Relaxed structures: F-43m AlP(110) on Fm-3m CeO2(110)

1 cell of AlP(110) on 1 of CeO2(110), with [1-10] along [1-10]; the film is strained by −0.8% and −0.8% in the plane and +0.5% along its normal. The learned potential PET-MAD placed the film on the substrate, for up to three pairs of terminations. DFT then relaxed up to 6 Å on each side of the interface, with the rest of the substrate held and the rest of the film rigid, and the same atoms of each slab alone.

The interface (10 Al, 10 Ce, 20 O and 10 P atoms), relaxed in r2SCAN+rVV10:
50
Lattice="3.8341 0 0 0 5.4222 0 0 0 50.4" pbc="T T F"
O 0 1.415 6.795
O 3.826 3.987 6.799
Ce 1.918 2.706 6.923
Ce 0.001 5.419 8.559
O 1.92 1.36 8.67
O 1.917 4.057 8.67
O 0.001 1.354 10.586
Ce 1.918 2.711 10.63
O 3.833 4.06 10.585
Ce 0 0 12.494
O 1.917 1.355 12.494
O 1.917 4.067 12.494
O 0 1.355 14.411
Ce 1.917 2.711 14.411
O 0 4.067 14.411
Ce 0 0 16.328
O 1.917 1.355 16.328
O 1.917 4.067 16.328
O 0 1.355 18.245
Ce 1.917 2.711 18.245
O 0 4.067 18.245
Ce 0 5.416 20.144
O 1.917 1.355 20.201
O 1.917 4.061 20.18
Ce 1.917 2.721 22.054
O 3.834 4.07 22.099
O 3.834 1.336 22.193
O 1.916 4.052 23.991
Ce 3.833 5.396 23.968
O 1.916 1.407 24.317
Al 1.916 2.825 25.402
P 3.833 3.638 26.361
P 1.914 1.221 27.809
Al 3.831 5.291 28.039
Al 1.913 2.501 29.816
P 3.83 3.882 29.929
P 1.913 1.204 31.828
Al 3.829 5.26 31.827
Al 1.912 2.549 33.769
P 3.83 3.915 33.77
P 1.913 1.204 35.712
Al 3.829 5.26 35.711
Al 1.912 2.549 37.654
P 3.83 3.915 37.654
P 1.915 1.23 39.612
Al 3.832 5.28 39.567
P 0 3.918 41.511
Al 1.918 2.552 41.612
Al 3.83 0.251 43.034
P 1.915 1.358 43.65

The strained slab of F-43m AlP(110) alone (10 Al and 10 P atoms), relaxed in r2SCAN+rVV10:
20
Lattice="3.8341 0 0 0 5.4222 0 0 0 32" pbc="T T F"
P 3.825 4.003 7.067
Al 1.908 2.882 7.684
Al 3.825 5.186 9.112
P 1.908 1.135 9.217
P 3.825 3.878 11.121
Al 1.908 2.498 11.166
P 1.908 1.139 13.089
Al 3.824 5.195 13.088
Al 1.907 2.484 15.03
P 3.825 3.85 15.031
P 1.908 1.139 16.973
Al 3.824 5.195 16.972
Al 1.907 2.484 18.915
P 3.825 3.85 18.915
Al 3.827 5.215 20.828
P 1.91 1.165 20.873
P 3.829 3.853 22.772
Al 1.913 2.487 22.874
Al 3.825 0.186 24.295
P 1.909 1.294 24.912
